Relaxed structures: Fm-3m Au(100) on Fd-3m Ge(111)

5 cells of Au(100) on 3 of Ge(111), with [001] along [10-1]; the film is strained by +1.1% and −2.7% in the plane and +1.3% along its normal. The learned potential PET-MAD placed the film on the substrate, for up to three pairs of terminations. DFT then relaxed up to 6 Å on each side of the interface, with the rest of the substrate held and the rest of the film rigid, and the same atoms of each slab alone.

The interface (Au30Ge42H3), relaxed in r2SCAN+rVV10:
75
Lattice="4.0008 0 0 -2.0004 10.3944 0 0 0 48" pbc="T T F"
H 2.011 1.156 6.623
H 0.01 4.621 6.623
H 2.011 8.085 6.623
Ge 2.009 1.157 8.165
Ge 0.009 4.622 8.165
Ge 2.009 8.086 8.165
Ge 0.008 2.312 8.944
Ge 2.008 5.776 8.944
Ge 0.008 9.241 8.944
Ge 0.007 2.311 11.389
Ge 2.008 5.775 11.389
Ge 0.007 9.24 11.389
Ge 0.007 0 12.211
Ge 2.007 3.465 12.211
Ge 0.007 6.93 12.211
Ge 0 0 14.661
Ge 2 3.465 14.661
Ge 0 6.93 14.661
Ge 2 1.155 15.477
Ge 0 4.62 15.477
Ge 2 8.085 15.477
Ge 2 1.155 17.927
Ge 0 4.62 17.927
Ge 2 8.085 17.927
Ge 0 2.31 18.744
Ge 2 5.775 18.744
Ge 0 9.239 18.744
Ge 0 2.31 21.194
Ge 2 5.775 21.194
Ge 0 9.239 21.194
Ge 0 0 22.011
Ge 2 3.465 22.011
Ge 0 6.93 22.011
Ge 2.016 3.472 24.467
Ge -0.01 6.946 24.477
Ge 1.978 10.388 24.469
Ge 1.973 1.157 25.263
Ge 0.021 4.635 25.274
Ge 1.985 8.088 25.325
Ge 1.97 1.142 27.727
Ge 0.034 4.615 27.742
Ge 1.959 8.067 27.823
Ge -0.039 2.3 28.544
Ge 2.058 5.736 28.656
Ge -0.061 9.258 28.662
Au 1.128 0.19 30.838
Au 1.167 4.383 30.814
Au 3.22 2.299 30.911
Au -0.926 6.453 30.918
Au 1.051 8.527 30.897
Au 1.201 2.301 32.945
Au 3.149 0.23 32.981
Au 3.153 4.36 32.988
Au 1.071 6.45 32.98
Au -0.933 8.521 32.984
Au 1.133 0.216 35.035
Au 1.135 4.367 35.038
Au 3.147 2.287 35.058
Au -0.896 6.452 35.055
Au 1.105 8.544 35.052
Au 3.124 0.215 37.127
Au 1.123 2.294 37.127
Au 3.124 4.373 37.127
Au 1.123 6.452 37.127
Au -0.877 8.53 37.127
Au 1.12 0.207 39.225
Au 3.12 2.286 39.225
Au 1.12 4.365 39.225
Au -0.881 6.444 39.225
Au 1.12 8.523 39.225
Au 3.121 0.208 41.298
Au 1.12 2.287 41.298
Au 3.121 4.366 41.298
Au 1.12 6.445 41.298
Au -0.88 8.524 41.298

The strained slab of Fm-3m Au(100) alone (Au30), relaxed in r2SCAN+rVV10:
30
Lattice="4.0008 0 0 -2.0004 10.3944 0 0 0 24" pbc="T T F"
Au 1.121 0.212 6.829
Au 3.122 2.291 6.829
Au 1.121 4.37 6.829
Au -0.879 6.449 6.829
Au 1.121 8.528 6.829
Au 3.122 0.212 8.884
Au 1.121 2.291 8.884
Au 3.122 4.37 8.884
Au 1.121 6.449 8.884
Au -0.879 8.528 8.884
Au 1.122 0.213 10.943
Au 3.122 2.292 10.943
Au 1.122 4.371 10.943
Au -0.879 6.45 10.943
Au 1.122 8.529 10.943
Au 3.124 0.214 13.043
Au 1.123 2.293 13.043
Au 3.123 4.372 13.043
Au 1.123 6.451 13.043
Au -0.877 8.53 13.043
Au 1.12 0.207 15.141
Au 3.12 2.285 15.141
Au 1.12 4.364 15.141
Au -0.881 6.443 15.141
Au 1.12 8.522 15.141
Au 3.121 0.208 17.214
Au 1.12 2.287 17.214
Au 3.121 4.365 17.214
Au 1.12 6.444 17.214
Au -0.88 8.523 17.214
